Relaxed structures from a DFT study of these cases:
- MoCl5 adsorbed on a full inhibitor layer of 1-hexyne (bound by BuCCH → C6H9* + ½ H2; 5.6 per nm²) on bare TiN(100)
- the reaction MoCl5 → MoCl4* + Cl* at a full inhibitor layer of 1-hexyne (bound by BuCCH → C6H9* + ½ H2; 5.6 per nm²) on bare TiN(100)
- the reaction MoCl5 → MoCl5* (between the inhibitors) at a full inhibitor layer of 1-hexyne (bound by BuCCH → C6H9* + ½ H2; 5.6 per nm²) on bare TiN(100)
- MoCl5 adsorbed on a full inhibitor layer of 1-hexyne (bound by BuCCH → C6H9* + ½ H2; 5.6 per nm²), less one molecule per cell, on bare TiN(100)
- the reaction MoCl5 → MoCl4* + Cl* at a full inhibitor layer of 1-hexyne (bound by BuCCH → C6H9* + ½ H2; 5.6 per nm²), less one molecule per cell, on bare TiN(100)

They can include metastable forms and reference structures, such as a clean host or a free molecule. Learned potentials proposed many of the starting structures, and made any amorphous part.

A slab (C54Cl5H81MoN80Ti80, net moment 1 μB), relaxed in r2SCAN+rVV10 with the first 80 atoms held:
301
Lattice="13.3585 0 0 0 13.3585 0 0 0 30" pbc="T T F"
N 0 0 6
N 6.679 0 6
Ti 4.676 0.668 6
Ti 11.355 0.668 6
N 2.672 1.336 6
N 9.351 1.336 6
Ti 0.668 2.004 6
Ti 7.347 2.004 6
N 5.343 2.672 6
N 12.023 2.672 6
Ti 3.34 3.34 6
Ti 10.019 3.34 6
N 1.336 4.008 6
N 8.015 4.008 6
Ti 6.011 4.676 6
Ti 12.691 4.676 6
N 4.008 5.343 6
N 10.687 5.343 6
Ti 2.004 6.011 6
Ti 8.683 6.011 6
N 0 6.679 6
N 6.679 6.679 6
Ti 4.676 7.347 6
Ti 11.355 7.347 6
N 2.672 8.015 6
N 9.351 8.015 6
Ti 0.668 8.683 6
Ti 7.347 8.683 6
N 5.343 9.351 6
N 12.023 9.351 6
Ti 3.34 10.019 6
Ti 10.019 10.019 6
N 1.336 10.687 6
N 8.015 10.687 6
Ti 6.011 11.355 6
Ti 12.691 11.355 6
N 4.008 12.023 6
N 10.687 12.023 6
Ti 2.004 12.691 6
Ti 8.683 12.691 6
Ti 0 0 8.112
Ti 6.679 0 8.112
N 4.676 0.668 8.112
N 11.355 0.668 8.112
Ti 2.672 1.336 8.112
Ti 9.351 1.336 8.112
N 0.668 2.004 8.112
N 7.347 2.004 8.112
Ti 5.343 2.672 8.112
Ti 12.023 2.672 8.112
N 3.34 3.34 8.112
N 10.019 3.34 8.112
Ti 1.336 4.008 8.112
Ti 8.015 4.008 8.112
N 6.011 4.676 8.112
N 12.691 4.676 8.112
Ti 4.008 5.343 8.112
Ti 10.687 5.343 8.112
N 2.004 6.011 8.112
N 8.683 6.011 8.112
Ti 0 6.679 8.112
Ti 6.679 6.679 8.112
N 4.676 7.347 8.112
N 11.355 7.347 8.112
Ti 2.672 8.015 8.112
Ti 9.351 8.015 8.112
N 0.668 8.683 8.112
N 7.347 8.683 8.112
Ti 5.343 9.351 8.112
Ti 12.023 9.351 8.112
N 3.34 10.019 8.112
N 10.019 10.019 8.112
Ti 1.336 10.687 8.112
Ti 8.015 10.687 8.112
N 6.011 11.355 8.112
N 12.691 11.355 8.112
Ti 4.008 12.023 8.112
Ti 10.687 12.023 8.112
N 2.004 12.691 8.112
N 8.683 12.691 8.112
N 6.678 0.005 10.249
Ti 4.672 0.641 10.236
Ti 11.338 0.667 10.216
N 9.346 1.338 10.248
Ti 0.653 2.014 10.22
Ti 7.346 1.999 10.227
N 12.014 2.674 10.232
Ti 10.017 3.346 10.227
Ti 3.337 3.35 10.231
N 8.018 4.007 10.245
Ti 6.033 4.706 10.233
Ti 12.717 4.673 10.24
N 4.011 5.344 10.245
Ti 8.668 6.018 10.234
Ti 4.676 7.326 10.245
Ti 11.345 7.351 10.225
N 9.35 8.017 10.241
Ti 0.676 8.645 10.232
Ti 7.348 8.653 10.237
N 12.029 9.349 10.244
Ti 3.365 10.024 10.238
Ti 10.017 10.02 10.218
N 1.335 10.685 10.248
Ti 5.987 11.391 10.236
Ti 12.66 11.36 10.212
N 10.68 12.021 10.236
Ti 2.041 12.707 10.233
Ti 8.686 12.691 10.23
N 0.001 13.356 10.239
N 2.674 1.343 10.271
N 5.346 2.675 10.256
N 1.341 4.003 10.278
N 10.69 5.345 10.258
Ti 2.008 6.005 10.251
N 0.002 6.67 10.257
N 6.681 6.682 10.271
N 2.68 8.013 10.26
N 5.353 9.35 10.266
N 8.004 10.684 10.255
N 4.004 12.023 10.258
Ti 13.336 0.002 12.229
N 0.598 1.98 12.23
Ti 5.356 2.681 12.248
N 3.387 3.36 12.237
Ti 12.023 9.357 12.248
Ti 1.337 10.689 12.235
N 11.337 0.644 12.285
Ti 9.345 1.319 12.258
N 7.343 1.999 12.299
N 10.026 3.342 12.291
N 12.692 4.64 12.323
N 6.033 4.661 12.302
Ti 10.705 5.356 12.262
N 8.715 6.011 12.318
N 4.681 7.346 12.323
N 11.337 7.365 12.268
N 0.656 8.692 12.334
N 7.364 8.694 12.303
N 3.339 10.005 12.289
N 10.021 10.036 12.278
Ti 8.028 10.704 12.252
N 6.011 11.373 12.305
N 12.713 11.35 12.305
N 1.971 12.716 12.34
N 8.7 12.683 12.312
N 4.659 0.681 12.387
Ti 1.345 3.945 12.376
N 1.994 6 12.355
Ti 2.67 8.028 12.355
Ti 5.351 9.356 12.365
Ti 2.662 1.354 12.455
Ti 11.999 2.677 12.493
Ti 8.046 3.985 12.522
Ti 3.991 5.329 12.516
Ti 0.01 6.676 12.496
Ti 6.698 6.67 12.514
Ti 9.378 8.052 12.528
Ti 3.975 12.019 12.484
Ti 10.696 12.024 12.515
Ti 6.656 13.355 12.534
C 2.145 2.311 14.271
C 11.885 2.409 14.515
C 8.157 3.735 14.535
C 4.007 5.13 14.527
C 12.867 6.571 14.47
C 9.475 8.32 14.545
C 3.429 11.657 14.541
C 10.936 11.808 14.539
C 6.922 13.297 14.546
Cl 6.776 6.605 14.732
Cl 2.533 8.241 14.843
Cl 5.621 9.573 14.779
C 1.683 3.168 15.034
C 12.212 6.331 15.481
H 1.488 0.309 15.601
C 11.87 1.9 15.632
C 11.307 11.248 15.57
C 2.614 11.876 15.563
C 7.518 13.183 15.615
C 8.044 3.515 15.737
C 4.286 5.156 15.722
C 9.161 8.369 15.732
Mo 3.522 10.161 15.934
H 0.125 4.114 16.031
H 1.622 5.031 15.976
C 1.212 4.024 16.109
C 1.687 12.796 16.238
H 0.743 12.268 16.415
H 10.453 6.17 16.577
H 12.697 10.059 16.581
H 3.433 1.501 16.743
C 11.529 6.011 16.712
C 11.705 10.501 16.744
H 9.077 0.475 16.797
H 11.014 9.652 16.827
C 8.269 13.089 16.845
H 4.343 0.025 16.947
H 11.275 0.398 16.933
C 11.923 1.281 16.936
H 11.641 4.935 16.903
H 8.773 12.116 16.878
H 7.809 7.554 17.031
H 12.939 0.895 17.091
C 7.798 3.274 17.139
H 5.774 5.198 17.149
C 4.681 5.283 17.104
C 8.695 8.202 17.09
H 6.726 3.062 17.26
H 4.805 7.428 17.301
C 3.589 0.659 17.424
H 8.312 2.358 17.448
H 7.555 10.016 17.384
H 2.668 3.271 17.509
C 1.598 3.481 17.493
Cl 1.78 9.749 17.523
H 3.195 6.79 17.578
C 2.286 13.243 17.58
H 1.101 2.519 17.651
H 4.287 4.443 17.691
H 9.444 7.634 17.656
Cl 4.919 10.689 17.689
H 7.795 5.354 17.753
C 4.256 6.601 17.769
H 11.851 7.868 17.765
H 13.149 6.723 17.937
C 12.059 6.806 17.914
C 8.319 9.44 17.91
H 6.791 0.81 17.985
H 10.51 2.502 18.019
H 12.15 3.115 18.045
H 9.191 10.089 18.038
H 12.539 12.012 18.046
H 1.551 0.508 18.101
C 11.559 2.198 18.108
C 8.199 4.398 18.103
H 9.289 4.507 18.099
C 11.722 11.283 18.063
C 7.442 13.302 18.119
H 10.793 11.855 18.166
H 2.448 12.36 18.204
H 6.777 12.447 18.259
H 1.739 5.396 18.459
C 1.247 4.432 18.627
H 0.173 4.638 18.61
H 4.948 1.825 18.673
C 4.102 1.139 18.774
H 6.896 8.39 19.117
H 12.806 9.775 19.128
H 8.984 1.003 19.169
H 11.465 5.226 19.244
C 11.464 6.323 19.231
C 8.322 0.145 19.343
H 3.318 1.662 19.327
C 4.525 6.562 19.268
H 10.409 6.613 19.288
C 7.804 8.984 19.272
H 11.062 9.655 19.3
C 11.897 10.367 19.265
H 4.431 0.295 19.387
H 5.602 6.435 19.436
H 11.247 0.586 19.496
H 12.861 1.254 19.529
C 11.802 1.528 19.453
H 6.604 4.033 19.49
C 7.7 4.091 19.509
H 8.984 12.638 19.462
H 4.48 8.705 19.619
H 4.05 5.666 19.686
H 8.543 8.306 19.717
H 8.047 3.092 19.797
H 6.772 10.8 19.828
H 2.941 7.907 19.876
C 1.636 3.886 19.993
C 4.02 7.794 20.004
H 2.716 3.732 20.063
H 1.156 2.922 20.184
C 7.512 10.114 20.242
H 7.839 6.115 20.277
H 13.261 6.542 20.416
H 6.863 1.232 20.52
C 12.211 6.84 20.452
H 12.184 7.93 20.503
H 8.417 10.685 20.464
C 7.525 0.369 20.62
C 11.409 2.414 20.626
H 10.351 2.686 20.572
H 11.989 3.341 20.631
C 8.145 5.103 20.554
C 11.973 11.137 20.575
H 12.819 11.828 20.57
H 9.231 5.103 20.661
H 11.065 11.724 20.743
H 1.347 4.567 20.796
H 6.9 12.863 20.851
H 4.232 7.729 21.074
H 7.119 9.733 21.187
H 11.782 6.451 21.378
H 12.095 10.467 21.428
H 8.181 0.546 21.475
H 7.713 4.88 21.531
H 11.576 1.913 21.581
